Relaxed surfaces of ScNi3B (Pm-3m)

Miller indices refer to the conventional cell with roughly a = 3.8 Å. A slab's termination, or an adsorbate's site, needn't be the most stable one. Unless it was free, the lattice is the bulk crystal's, which may come from another functional.

A (100) slab (4 B, 12 Ni and 4 Sc atoms), relaxed in r2SCAN with the first 10 atoms held:
20
Lattice="3.8798 0 0 0 3.8798 0 0 0 28.4793" pbc="T T F"
Sc 0 0 11.33
Ni 1.94 1.94 11.33
Ni 1.94 0 13.27
Ni 0 1.94 13.27
B 1.94 1.94 13.27
Sc 0 0 15.21
Ni 1.94 1.94 15.21
Ni 1.94 0 17.149
Ni 0 1.94 17.149
B 1.94 1.94 17.149
Sc 0 0 7.424
Ni 1.94 1.94 7.527
Ni 1.94 0 9.448
Ni 0 1.94 9.448
B 1.94 1.94 9.37
Sc 0 0 19.038
Ni 1.94 1.94 19.092
Ni 1.94 0 20.819
Ni 0 1.94 20.819
B 1.94 1.94 21.159

A (111) slab (12 B, 36 Ni and 12 Sc atoms), relaxed in r2SCAN with the first 22 atoms held:
60
Lattice="5.4868 0 0 0 9.5035 0 0 0 28.34" pbc="T T F"
B 0 3.168 11.93
B 2.743 7.92 11.93
Ni 0 1.584 13.05
Sc 2.743 1.584 13.05
Ni 1.372 3.96 13.05
Ni 4.115 3.96 13.05
Sc 0 6.336 13.05
Ni 2.743 6.336 13.05
Ni 1.372 8.712 13.05
Ni 4.115 8.712 13.05
B 0 0 14.17
B 2.743 4.752 14.17
Ni 1.372 0.792 15.29
Ni 4.115 0.792 15.29
Sc 0 3.168 15.29
Ni 2.743 3.168 15.29
Ni 1.372 5.544 15.29
Ni 4.115 5.544 15.29
Ni 0 7.92 15.29
Sc 2.743 7.92 15.29
B 2.743 1.584 16.41
B 0 6.336 16.41
B 0 0.417 8.019
Ni 2.743 3.641 8.095
Sc 2.743 7.981 8.607
Ni 1.513 5.6 8.665
Ni 3.974 5.6 8.665
Sc 0 3.2 8.763
Ni 0 8.137 8.784
Ni 1.547 0.866 8.902
Ni 3.94 0.866 8.902
B 2.743 2.385 9.455
B 0 6.311 9.557
Sc 2.743 4.7 10.713
Ni 1.343 7.119 10.833
Ni 4.144 7.119 10.833
Ni 2.743 0.04 10.894
Ni 0 4.848 10.917
Sc 0 9.502 10.885
Ni 1.439 2.273 10.973
Ni 4.047 2.273 10.973
Ni 1.304 2.479 17.367
Ni 4.183 2.479 17.367
Ni 0 4.712 17.446
Ni 2.743 9.407 17.423
Sc 2.743 4.754 17.455
Ni 1.401 7.136 17.507
Ni 4.086 7.136 17.507
Sc 0 0.052 17.627
B 2.743 7.944 18.783
B 0 2.367 18.885
Ni 1.197 3.886 19.438
Ni 4.29 3.886 19.438
Sc 2.743 1.552 19.577
Ni 2.743 6.118 19.556
Sc 0 6.275 19.733
Ni 1.231 8.655 19.675
Ni 4.256 8.655 19.675
Ni 0 1.111 20.245
B 2.743 4.335 20.321

A (110) slab (12 B, 36 Ni and 12 Sc atoms), relaxed in r2SCAN with the first 24 atoms held:
60
Lattice="5.4868 0 0 0 7.7596 0 0 0 31.3605" pbc="T T F"
Ni 1.372 1.94 12.937
Ni 4.115 1.94 12.937
Ni 1.372 5.82 12.937
Ni 4.115 5.82 12.937
Sc 0 0 14.309
Ni 2.743 0 14.309
B 2.743 1.94 14.309
Sc 0 3.88 14.309
Ni 2.743 3.88 14.309
B 2.743 5.82 14.309
Ni 1.372 1.94 15.68
Ni 4.115 1.94 15.68
Ni 1.372 5.82 15.68
Ni 4.115 5.82 15.68
Ni 0 0 17.052
Sc 2.743 0 17.052
B 0 1.94 17.052
Ni 0 3.88 17.052
Sc 2.743 3.88 17.052
B 0 5.82 17.052
Ni 1.372 1.94 18.424
Ni 4.115 1.94 18.424
Ni 1.372 5.82 18.424
Ni 4.115 5.82 18.424
Ni 1.203 5.82 7.662
Ni 4.284 5.82 7.662
B 2.743 1.94 8.688
B 2.743 5.82 8.731
Sc 0 3.886 8.841
Sc 0 7.754 8.841
Ni 2.743 0.029 9.029
Ni 2.743 3.851 9.029
Ni 1.447 1.94 10.213
Ni 4.039 1.94 10.213
Ni 1.452 5.82 10.272
Ni 4.034 5.82 10.272
Ni 0 0.002 11.539
B 0 1.94 11.515
Ni 0 3.878 11.539
Sc 2.743 0.001 11.623
Sc 2.743 3.878 11.623
B 0 5.82 11.552
Sc 0 3.881 19.737
Sc 0 7.758 19.737
B 2.743 1.94 19.808
Ni 2.743 3.881 19.822
B 2.743 5.82 19.846
Ni 2.743 7.758 19.822
Ni 1.291 1.94 21.089
Ni 4.196 1.94 21.089
Ni 1.296 5.82 21.147
Ni 4.191 5.82 21.147
Ni 0 3.909 22.331
Ni 0 7.731 22.331
Sc 2.743 0.006 22.519
Sc 2.743 3.874 22.519
B 0 1.94 22.63
B 0 5.82 22.672
Ni 1.541 1.94 23.699
Ni 3.946 1.94 23.699

A (211) slab (7 B, 21 Ni and 7 Sc atoms), relaxed in r2SCAN with the first 12 atoms held:
35
Lattice="5.4868 0 0 0 6.72 0 0 0 25.9874" pbc="T T F"
Ni 1.372 4.48 11.41
Ni 4.115 4.48 11.41
Ni 0 0 12.202
Sc 2.743 0 12.202
B 2.743 3.36 12.202
Ni 1.372 2.24 12.994
Ni 4.115 2.24 12.994
B 0 1.12 13.786
Sc 0 4.48 13.786
Ni 2.743 4.48 13.786
Ni 1.372 0 14.578
Ni 4.115 0 14.578
Ni 2.743 0.045 7.568
Sc 0 6.691 7.725
Ni 1.216 2.292 8.438
Ni 4.271 2.292 8.438
B 2.743 1.248 8.949
Sc 2.743 4.484 8.904
Ni 0 4.368 9.079
Ni 1.458 6.714 9.903
Ni 4.029 6.714 9.903
B 0 5.608 10.543
Sc 0 2.215 10.662
Ni 2.743 2.185 10.681
Ni 0 2.32 15.318
Sc 2.743 2.278 15.265
B 2.743 5.55 15.411
Ni 1.298 4.447 16.061
Ni 4.189 4.447 16.061
Ni 2.743 0.201 16.759
Sc 0 6.676 17.016
B 0 3.643 17.257
Ni 1.296 2.212 17.437
Ni 4.19 2.212 17.437
B 2.743 1.372 18.243
